Relaxed structures: Al0.75Ga0.25As0.375P0.625/MgS on GaAs(110)

Each layer is strained to the substrate's lattice, and an alloy is one quasirandom cell.

A superlattice of the two layers (Al24As12Ga8Mg32P20S32), relaxed in r2SCAN:
128
Lattice="7.9917 0 0 0 11.302 0 0 0 31.4208" pbc="T T T"
As 2.011 4.385 0.937
As 5.984 4.391 0.947
Al 0.004 0.021 0.993
Ga 3.994 0 1.039
Al 0.004 5.752 0.974
Al 3.995 5.792 1.027
P 1.999 10.012 0.994
P 5.995 10.018 0.999
As 4.002 1.577 2.917
As 7.989 1.568 2.89
P 4 7.252 2.908
As 7.991 7.251 2.906
Ga 2.045 8.655 2.939
Al 5.949 8.658 2.934
Ga 1.996 3.019 2.955
Al 6.002 3.026 2.957
Al 0.001 0.055 4.826
Al 3.995 5.817 4.84
Ga 3.995 0.096 4.882
P 2.015 4.427 4.876
P 5.98 4.429 4.876
Al 0.004 5.771 4.884
P 2.011 10.03 4.877
P 5.982 10.028 4.874
Al 2.048 2.951 6.745
Al 5.947 2.954 6.748
As 0.003 1.555 6.753
P 3.997 1.55 6.761
P 0.002 7.255 6.754
P 3.996 7.253 6.755
Al 2.005 8.608 6.785
Al 5.99 8.611 6.784
Al 0.002 0.07 8.703
Ga 3.993 0.112 8.665
As 2.014 4.422 8.71
As 5.979 4.425 8.715
Al 0.002 5.843 8.66
Al 3.995 5.888 8.704
P 2.011 10.03 8.707
P 5.981 10.032 8.709
P 3.999 7.256 10.647
As 7.986 1.544 10.659
As 4.003 1.551 10.659
Ga 1.998 2.99 10.709
Al 5.999 3.003 10.712
As 7.988 7.257 10.653
Ga 2.048 8.659 10.667
Al 5.943 8.664 10.665
Al 0.001 0.069 12.606
Ga 3.993 0.109 12.638
P 2.011 4.431 12.619
P 5.982 4.434 12.621
Al 0.003 5.778 12.617
Al 3.994 5.819 12.561
P 2.01 10.036 12.622
P 5.981 10.035 12.621
Al 2.04 2.906 14.447
Al 5.952 2.905 14.448
Al 2.001 8.505 14.442
Al 5.991 8.505 14.441
As 0.001 1.554 14.53
P 3.995 1.567 14.507
P 0.001 7.209 14.496
P 3.995 7.207 14.473
S 2.01 4.135 16.432
S 5.981 4.135 16.433
Mg 0 5.593 16.413
Mg 3.995 5.613 16.41
S 2.009 9.749 16.424
S 5.981 9.748 16.424
Mg 3.995 11.241 16.413
Mg -0.001 11.196 16.476
Mg 1.998 2.665 18.426
Mg 5.991 2.665 18.427
Mg 1.999 8.311 18.437
Mg 5.99 8.311 18.437
S 3.995 1.26 18.473
S 7.99 1.262 18.501
S 3.995 6.914 18.481
S 7.99 6.913 18.476
S 1.996 4.08 20.424
S 5.992 4.081 20.425
S 1.996 9.732 20.429
S 5.992 9.733 20.429
Mg 3.994 5.489 20.459
Mg 7.99 5.491 20.456
Mg 3.994 11.143 20.455
Mg 7.99 11.142 20.476
S 3.994 1.257 22.444
Mg 1.997 2.669 22.424
Mg 5.991 2.669 22.425
S 3.994 6.907 22.45
S 7.99 6.909 22.445
Mg 1.997 8.319 22.427
Mg 5.991 8.319 22.428
S 7.99 1.259 22.459
S 1.997 4.086 24.415
S 5.992 4.086 24.416
Mg 3.994 5.496 24.447
Mg 7.99 5.494 24.439
S 1.997 9.73 24.424
S 5.992 9.73 24.424
Mg 3.994 11.143 24.438
Mg 7.99 11.142 24.448
S 3.995 1.26 26.428
S 7.991 1.262 26.438
Mg 1.999 2.672 26.406
Mg 5.991 2.672 26.408
S 7.991 6.902 26.439
Mg 1.998 8.308 26.414
Mg 5.992 8.308 26.414
S 3.995 6.898 26.453
S 1.997 4.085 28.391
S 5.995 4.084 28.395
Mg -0.001 5.489 28.439
S 1.999 9.737 28.387
S 5.993 9.735 28.389
Mg -0.001 11.128 28.415
Mg 3.996 11.135 28.416
Mg 3.996 5.488 28.461
S 0.002 1.247 30.432
S 3.997 1.255 30.415
Mg 2.011 2.705 30.416
Mg 5.984 2.709 30.424
S 0.002 6.982 30.418
S 3.996 6.984 30.446
Mg 2.002 8.439 30.46
Mg 5.993 8.441 30.465
